Relaxed structures: P42/mnm RuO2(110) on Pm-3m Sr3SnO(110)

6 cells of RuO2(110) on 3 of Sr3SnO(110), with [001] along [1-11]; the film is strained by −0.6% and −4.8% in the plane and +2.2% along its normal. The learned potential PET-MAD placed the film on the substrate, for up to three pairs of terminations. DFT then relaxed up to 6 Å on each side of the interface, with the rest of the substrate held and the rest of the film rigid, and the same atoms of each slab alone.

The interface (108 O, 48 Ru, 12 Sn and 36 Sr atoms), relaxed in r2SCAN+rVV10:
204
Lattice="5.1311 7.2564 0 -10.2621 7.2564 0 0 0 40.96" pbc="T T F"
Sr -2.568 2.227 6.664
Sr -7.699 9.483 6.664
Sr -2.568 9.483 6.664
Sr -5.133 7.122 8.005
Sr -0.002 7.122 8.005
Sr -5.133 14.379 8.005
O -7.7 7.488 8.082
O -2.569 7.488 8.082
O 2.562 7.488 8.082
Sn -0.001 3.518 8.201
Sn -5.132 10.774 8.201
Sn -0.001 10.774 8.201
Sr -2.565 5.327 9.681
Sr 2.566 5.327 9.681
Sr -2.565 12.583 9.681
Sr -7.697 8.934 10.078
Sr -2.566 8.934 10.078
Sr 2.565 8.934 10.078
O -2.568 3.62 11.732
Sr -5.132 3.669 11.736
Sr -0.001 3.669 11.736
Sn -5.132 7.2 11.717
Sn -0.001 7.2 11.717
O -7.699 10.877 11.732
Sr -5.132 10.926 11.736
O -2.568 10.877 11.732
Sn -5.132 14.456 11.717
Sr -2.566 1.814 13.531
Sr -7.697 5.442 13.531
Sr -2.566 5.442 13.531
Sr 2.566 5.442 13.531
Sr -7.697 9.07 13.531
Sr -2.566 9.07 13.531
Sn 0.05 3.52 15.176
O -2.535 7.236 15.184
O 2.579 7.266 15.223
Sn -5.213 10.773 15.215
O -7.739 7.195 15.275
Sr -5.125 7.236 15.287
Sr 0 7.277 15.284
Sr -5.135 14.482 15.329
Sn -5.111 3.679 15.402
Sr -2.856 12.319 17.095
Sr -2.228 5.069 17.152
Sr 2.488 5.071 17.261
Sr 2.692 8.923 17.259
Sr -7.673 8.821 17.556
Sr -2.672 8.868 17.556
Sn -5.014 6.244 18.424
Sn 0.01 7.128 18.555
O -3.19 10.751 18.798
O -2.13 3.448 18.889
Sn -5.227 14.124 18.87
O 2.442 3.51 19.074
Sr 0.07 2.884 20.028
Sr -5.269 10.693 20.068
Sr 1.275 9.668 20.391
Sr -2.163 12.263 20.434
Sr -2.223 5.491 20.669
Sr 2.075 5.789 20.762
O -1.839 3.075 21.654
O -5.088 8.978 21.72
O -0.162 5.403 21.921
O 1.776 7.86 21.979
O -3.748 11.497 22.002
O -6.89 6.721 22.06
O 0.617 3.052 22.583
O -1.145 11.554 22.603
O -7.564 9.032 22.787
O 0.924 10.193 22.794
Ru -2.505 1.921 23.201
Ru -1.019 4.083 23.189
O -2.596 5.281 23.222
Ru -5.954 7.966 23.163
Ru -4.474 10.147 23.232
O -6.052 11.325 23.185
O -0.96 0.745 23.3
O 2.295 5.533 23.281
O -4.476 6.734 23.305
Ru 0.741 6.681 23.297
O -0.773 7.833 23.309
O -2.792 9.184 23.338
Ru -2.676 12.726 23.292
Ru 0.893 1.283 23.416
Ru 2.355 3.545 23.427
Ru -4.5 4.771 23.406
Ru 4.216 6.058 23.398
O -9.306 6.587 23.418
Ru -0.921 9.787 23.422
Ru -2.642 7.277 23.473
O -0.129 5.37 24.503
O -6.879 6.706 24.507
O 1.68 7.934 24.51
O -3.558 11.443 24.514
O -1.78 3.023 24.646
O -5.263 9.055 24.647
O 0.793 1.204 25.294
O 2.468 3.641 25.287
O -4.344 4.834 25.281
O 4.176 6.034 25.29
O -2.611 7.202 25.332
O -0.917 9.65 25.296
O 0.09 3.503 26.545
Ru -0.087 5.425 26.482
O 1.778 5.937 26.482
Ru -6.917 6.645 26.479
O -5.048 7.126 26.54
O -0.225 7.358 26.481
Ru 1.64 7.868 26.482
O 3.514 8.344 26.535
O -3.339 9.539 26.532
O 1.473 9.785 26.546
O -5.388 10.989 26.539
Ru -3.513 11.462 26.479
O -1.643 11.967 26.467
O -3.654 13.393 26.475
Ru 1.631 2.411 26.575
Ru -1.784 3.017 26.559
Ru 3.323 4.836 26.553
O -1.956 4.939 26.55
Ru -3.505 6.026 26.568
Ru 5.062 7.24 26.552
Ru -1.777 8.452 26.565
O -7.093 8.568 26.551
Ru -5.223 9.056 26.557
Ru -0.081 10.877 26.56
O 0.777 1.197 27.828
O 2.488 3.616 27.828
O -4.354 4.825 27.828
O 4.198 6.035 27.828
O -2.643 7.244 27.828
O -0.933 9.663 27.828
O -1.794 3.017 28.475
O -0.084 5.436 28.475
O -6.925 6.645 28.475
O 1.627 7.855 28.475
O -5.214 9.064 28.475
O -3.504 11.483 28.475
Ru -0.939 4.225 29.742
Ru 0.772 6.644 29.742
Ru -6.07 7.853 29.742
Ru 2.482 9.062 29.742
Ru -4.359 10.272 29.742
Ru -2.649 12.691 29.742
Ru 0.773 1.2 29.797
O 0.615 3.125 29.768
Ru 2.483 3.619 29.797
Ru -4.358 4.829 29.797
O -2.491 5.325 29.769
O 2.326 5.544 29.768
Ru 4.193 6.038 29.797
O -4.516 6.754 29.768
Ru -2.648 7.247 29.797
O -0.781 7.743 29.769
O 4.036 7.963 29.768
O -7.622 8.953 29.769
O -2.805 9.172 29.768
Ru -0.938 9.666 29.797
O 0.929 10.162 29.769
O -5.912 11.372 29.769
O -1.095 11.591 29.768
O -4.202 13.79 29.769
O -1.793 3.016 31.011
O -0.082 5.435 31.011
O -6.924 6.644 31.011
O 1.628 7.854 31.011
O -5.213 9.063 31.011
O -3.503 11.482 31.011
O 0.773 1.199 31.748
O 2.483 3.618 31.748
O -4.358 4.828 31.748
O 4.193 6.037 31.748
O -2.648 7.246 31.748
O -0.938 9.665 31.748
Ru -1.794 3.012 32.881
Ru -0.084 5.431 32.881
Ru -6.925 6.64 32.881
Ru 1.626 7.85 32.881
Ru -5.215 9.059 32.881
Ru -3.505 11.478 32.881
O 0.065 3.513 33.04
O -1.945 4.931 33.05
O 1.775 5.932 33.04
O -5.066 7.142 33.04
O -0.234 7.35 33.05
O 3.485 8.351 33.04
O -7.076 8.56 33.05
O -3.356 9.56 33.04
O 1.476 9.769 33.05
O -5.365 10.979 33.05
O -1.646 11.979 33.04
O -3.655 13.397 33.05
Ru 1.625 2.409 33.079
Ru 3.335 4.828 33.079
Ru -3.506 6.038 33.079
Ru 5.045 7.247 33.079
Ru -1.796 8.457 33.079
Ru -0.086 10.875 33.079
O 0.762 1.204 34.241
O 2.473 3.622 34.241
O -4.369 4.832 34.241
O 4.183 6.041 34.241
O -2.659 7.251 34.241
O -0.948 9.669 34.241

The strained slab of P42/mnm RuO2(110) alone (96 O and 48 Ru atoms), relaxed in r2SCAN+rVV10:
144
Lattice="5.1311 7.2564 0 -10.2621 7.2564 0 0 0 25.6" pbc="T T F"
O -1.817 3.037 6.574
O -5.225 9.077 6.573
O -0.126 5.422 6.87
O -6.909 6.688 6.87
O 1.652 7.908 6.899
O -3.558 11.46 6.899
Ru -2.584 1.928 7.949
Ru -1.03 4.143 7.92
Ru -6.003 7.966 7.919
Ru -4.45 10.182 7.948
O 0.569 3.124 8.005
O -2.522 5.312 8.025
Ru 0.763 6.657 8.01
O -4.51 6.797 8.016
O 4.079 7.982 8.036
O -7.603 8.983 8.015
O -2.803 9.145 8.03
O 0.9 10.22 8.04
O -5.981 11.384 8.045
Ru -2.663 12.708 8.01
O 2.326 5.551 8.065
O -0.797 7.768 8.069
O -1.104 11.596 8.061
O -4.226 13.814 8.072
Ru 0.8 1.228 8.223
Ru 2.429 3.623 8.222
Ru -4.383 4.875 8.223
Ru 4.181 6.055 8.194
Ru -2.65 7.234 8.223
Ru -0.951 9.682 8.194
O -0.114 5.423 9.289
O -6.918 6.685 9.29
O 1.637 7.89 9.296
O -3.539 11.475 9.296
O -1.807 3.029 9.376
O -5.222 9.077 9.375
O 0.768 1.217 10.073
O 2.454 3.641 10.073
O -4.384 4.857 10.073
O 4.177 6.057 10.054
O -2.657 7.258 10.072
O -0.955 9.685 10.055
Ru -0.102 5.447 11.249
Ru -6.936 6.666 11.249
Ru 1.618 7.879 11.249
Ru -3.525 11.491 11.249
Ru -1.809 3.033 11.302
O 0.066 3.522 11.308
Ru 3.317 4.853 11.34
O -1.972 4.963 11.301
O 1.768 5.95 11.269
O -5.066 7.15 11.308
Ru 5.037 7.26 11.341
O -0.25 7.378 11.262
O 3.489 8.358 11.303
Ru -1.802 8.472 11.342
O -7.103 8.591 11.301
Ru -5.229 9.08 11.301
O -3.352 9.567 11.304
O 1.446 9.802 11.296
Ru -0.106 10.896 11.341
O -5.396 11.011 11.295
O -1.657 11.992 11.27
O -3.675 13.419 11.261
Ru 1.612 2.428 11.353
Ru -3.519 6.056 11.352
O 0.758 1.217 12.599
O 2.468 3.636 12.599
O -4.373 4.846 12.599
O 4.179 6.055 12.599
O -2.663 7.264 12.599
O -0.952 9.683 12.599
O -1.813 3.037 13.246
O -0.103 5.456 13.246
O -6.944 6.665 13.246
O 1.608 7.875 13.246
O -5.234 9.084 13.246
O -3.523 11.503 13.246
O 0.596 3.146 14.538
Ru -0.958 4.245 14.512
O -2.511 5.345 14.54
O 2.306 5.564 14.538
Ru 0.752 6.664 14.512
O -4.535 6.774 14.538
O -0.8 7.764 14.54
Ru -6.089 7.873 14.512
O 4.017 7.983 14.538
O -7.642 8.973 14.54
Ru 2.463 9.083 14.512
O -2.825 9.193 14.538
O 0.91 10.182 14.54
Ru -4.379 10.292 14.512
O -5.932 11.392 14.54
O -1.114 11.611 14.538
Ru -2.668 12.711 14.512
O -4.221 13.811 14.54
Ru 0.753 1.221 14.567
Ru 2.464 3.639 14.567
Ru -4.378 4.849 14.567
Ru 4.174 6.058 14.567
Ru -2.667 7.268 14.567
Ru -0.957 9.686 14.567
O -1.812 3.036 15.782
O -0.102 5.455 15.782
O -6.943 6.665 15.782
O 1.609 7.874 15.782
O -5.233 9.083 15.782
O -3.522 11.502 15.782
O 0.753 1.22 16.518
O 2.464 3.638 16.518
O -4.378 4.848 16.518
O 4.174 6.057 16.518
O -2.667 7.267 16.518
O -0.957 9.685 16.518
Ru -1.814 3.032 17.652
Ru -0.103 5.451 17.652
Ru -6.945 6.66 17.652
Ru 1.607 7.87 17.652
Ru -5.234 9.079 17.652
Ru -3.524 11.498 17.652
Ru 1.605 2.43 17.849
O 0.045 3.534 17.811
Ru 3.316 4.848 17.849
O -1.964 4.952 17.821
O 1.756 5.952 17.811
Ru -3.526 6.058 17.849
O -5.086 7.162 17.811
Ru 5.026 7.267 17.849
O -0.254 7.37 17.821
O 3.466 8.371 17.811
Ru -1.815 8.477 17.849
O -7.095 8.58 17.821
O -3.375 9.581 17.811
O 1.457 9.789 17.821
Ru -0.105 10.895 17.849
O -5.385 10.999 17.821
O -1.665 11.999 17.811
O -3.674 13.417 17.821
O 0.743 1.224 19.012
O 2.453 3.643 19.012
O -4.388 4.852 19.012
O 4.164 6.061 19.012
O -2.678 7.271 19.012
O -0.967 9.69 19.012
